Relaxed structures: In0.5Ga0.5As/In0.375Al0.625As on In0.375Ga0.625As(001)

Each layer is strained to the substrate's lattice, and an alloy is one quasirandom cell.

A superlattice of the two layers (Al15As48Ga12In21), relaxed in r2SCAN:
96
Lattice="8.2222 0 0 0 8.2222 0 0 0 35.2267" pbc="T T T"
Ga 4.125 4.166 0.678
Ga 8.199 4.172 0.651
Ga 4.133 8.162 0.679
In 8.201 8.158 0.696
As 2.047 4.144 1.999
As 6.166 4.218 2.079
As 2.169 8.203 2.115
As 6.053 8.11 2.198
In 2.099 2.102 3.625
In 6.131 2.092 3.628
Ga 6.124 6.123 3.631
In 2.09 6.131 3.672
As 8.103 6.165 5.061
As 0.004 2.05 5.162
As 4.226 6.06 5.184
As 4.115 2.167 5.285
Ga 4.156 4.148 6.714
In 8.185 4.143 6.701
In 4.15 8.193 6.709
In 8.176 8.184 6.707
As 2.161 4.217 8.133
As 2.051 8.115 8.246
As 6.066 4.113 8.251
As 6.164 0.008 8.365
In 2.089 2.089 9.664
Ga 6.128 2.094 9.685
Ga 2.095 6.13 9.657
Ga 6.136 6.138 9.671
As 0.004 6.061 10.99
As 8.117 2.167 11.092
As 4.116 6.167 11.101
As 4.213 2.048 11.203
Ga 4.14 4.138 12.515
Ga 8.181 4.147 12.518
Ga 4.153 8.188 12.548
In 8.189 8.194 12.512
As 2.059 4.103 13.826
As 2.15 0.015 13.936
As 6.148 4.208 13.952
As 6.082 8.122 14.062
In 2.096 2.095 15.5
In 6.132 2.087 15.508
In 2.086 6.134 15.453
Ga 6.125 6.129 15.482
As 8.129 6.07 16.892
As 4.195 6.151 17.005
As 0.004 2.149 17.057
As 4.112 2.06 17.171
Al 8.205 4.167 18.424
Al 4.128 8.165 18.442
Al 4.127 4.16 18.45
In 8.207 8.164 18.462
As 2.05 4.242 19.789
As 6.171 4.221 19.827
As 2.172 8.101 19.908
As 6.05 8.116 19.945
In 2.093 2.095 21.311
In 6.13 2.093 21.351
Al 2.087 6.132 21.36
Al 6.136 6.13 21.371
As 0.003 6.161 22.691
As 4.108 6.047 22.805
As 0.011 2.051 22.851
As 4.1 2.159 22.966
In 0.003 4.147 24.371
Al 4.108 4.14 24.368
In 0.004 8.177 24.368
In 4.108 8.179 24.363
As 2.166 4.124 25.864
As 6.057 4.123 25.86
As 2.056 8.216 25.976
As 6.166 8.216 25.971
Al 2.087 2.089 27.28
Al 6.136 2.089 27.28
Al 2.088 6.139 27.274
Al 6.135 6.139 27.274
As 0.001 2.168 28.613
As 0.002 6.05 28.569
As 4.111 2.052 28.725
As 4.109 6.172 28.683
Al 0.004 4.137 30.085
Al 4.109 4.138 30.074
In 0.004 8.196 30.069
Al 4.108 8.196 30.101
As 6.155 4.209 31.439
As 2.069 4.2 31.457
As 2.149 8.136 31.571
As 6.074 8.129 31.554
In 2.092 2.092 33.024
In 6.135 2.093 32.982
Al 2.085 6.132 32.981
Al 6.139 6.132 32.971
As 8.219 6.078 34.312
As 4.116 6.149 34.416
As 8.203 2.144 34.536
As 4.137 2.06 34.639
